Relaxed structures: Im-3m Li(100) on Fm-3m TaN(100)

4 cells of Li(100) on 5 of TaN(100), with [010] along [01-3]; the film is strained by −0.1% and −0.1% in the plane and +0.4% along its normal. The learned potential PET-MAD placed the film on the substrate, for up to three pairs of terminations. DFT then relaxed up to 6 Å on each side of the interface, with the rest of the substrate held and the rest of the film rigid, and the same atoms of each slab alone.

The interface (Li28N30Ta30), relaxed in r2SCAN+rVV10:
88
Lattice="3.1032 6.2063 0 -6.2063 3.1032 0 0 0 38.4" pbc="T T F"
N -3.381 3.003 7.529
N -0.277 3.003 7.529
N -3.381 6.106 7.529
N -0.277 6.106 7.529
N 2.826 6.106 7.529
Ta -1.831 1.448 7.89
Ta -4.934 4.551 7.89
Ta -1.831 4.551 7.89
Ta 1.272 4.551 7.89
Ta -1.831 7.654 7.89
Ta -3.341 3.025 9.815
Ta -0.238 3.025 9.815
Ta -3.341 6.128 9.815
Ta -0.238 6.128 9.815
Ta 2.865 6.128 9.815
N -1.789 1.476 10.066
N -4.892 4.58 10.066
N -1.789 4.58 10.066
N 1.314 4.58 10.066
N -1.789 7.683 10.066
N -3.404 3.011 12.07
N -0.301 3.011 12.07
N -3.404 6.114 12.07
N -0.301 6.114 12.07
N 2.802 6.114 12.07
Ta -1.844 1.462 12.281
Ta -4.947 4.565 12.281
Ta -1.844 4.565 12.281
Ta 1.259 4.565 12.281
Ta -1.844 7.668 12.281
Ta -0.001 0.107 14.248
Ta -3.104 3.218 14.273
Ta 0.007 3.206 14.274
Ta -3.111 6.32 14.273
Ta 0.001 6.323 14.268
N -1.584 1.663 14.621
N 1.518 4.75 14.643
N -4.665 4.758 14.633
N -1.562 4.76 14.579
N -1.566 7.851 14.615
N -0.071 0.072 16.319
N -3.129 3.156 16.605
N -0.093 3.189 16.61
N -3.168 6.241 16.603
N -0.139 6.264 16.613
Ta -1.649 4.698 16.791
Ta -1.601 1.519 16.857
Ta -4.802 4.664 16.861
Ta 1.523 4.751 16.855
Ta -1.682 7.894 16.852
Ta -0.025 3.07 18.804
Ta -3.332 3.16 18.842
Ta 0.095 6.262 18.841
Ta -3.217 6.351 18.802
N -1.609 4.719 18.904
Ta -0.07 0.065 19.088
N -1.634 1.686 19.127
N -1.597 7.75 19.119
N -4.702 4.749 19.217
N 1.462 4.677 19.219
Li -1.628 4.705 20.836
Li -1.681 1.741 21.069
Li -1.595 7.681 21.063
Li 1.365 4.644 21.183
Li -4.577 4.773 21.171
Li -0.061 0.091 22.57
Li -0.413 6.165 23.029
Li -2.86 3.23 23.069
Li 0.009 3.34 23.834
Li -3.294 6.059 23.782
Li 1.496 7.003 24.734
Li -1.693 8.493 24.724
Li 0.677 1.542 26.307
Li -2.426 3.094 26.307
Li 2.228 4.645 26.307
Li -0.875 6.197 26.307
Li -0.1 3.871 27.997
Li -3.203 5.423 27.997
Li 1.451 6.974 27.997
Li -1.652 8.526 27.997
Li 0.677 1.548 29.68
Li -2.426 3.099 29.68
Li 2.228 4.651 29.68
Li -0.875 6.202 29.68
Li -0.1 3.875 31.536
Li -3.204 5.427 31.536
Li 1.451 6.978 31.536
Li -1.652 8.53 31.536

The strained slab of Im-3m Li(100) alone (Li28), relaxed in r2SCAN+rVV10:
28
Lattice="3.1032 6.2063 0 -6.2063 3.1032 0 0 0 24" pbc="T T F"
Li -0.264 3.691 6.333
Li -3.367 5.243 6.333
Li 1.287 6.794 6.333
Li -1.816 8.346 6.333
Li 0.512 1.363 8.25
Li -2.591 2.914 8.25
Li 2.063 4.466 8.25
Li -1.04 6.018 8.25
Li -0.264 3.69 10.079
Li -3.367 5.241 10.079
Li 1.288 6.793 10.079
Li -1.815 8.344 10.079
Li 0.512 1.361 12.001
Li -2.591 2.913 12.001
Li 2.064 4.464 12.001
Li -1.039 6.016 12.001
Li -0.264 3.69 13.691
Li -3.368 5.242 13.691
Li 1.287 6.793 13.691
Li -1.816 8.345 13.691
Li 0.512 1.367 15.374
Li -2.591 2.918 15.374
Li 2.064 4.47 15.374
Li -1.039 6.021 15.374
Li -0.265 3.694 17.23
Li -3.368 5.246 17.23
Li 1.287 6.797 17.23
Li -1.816 8.349 17.23
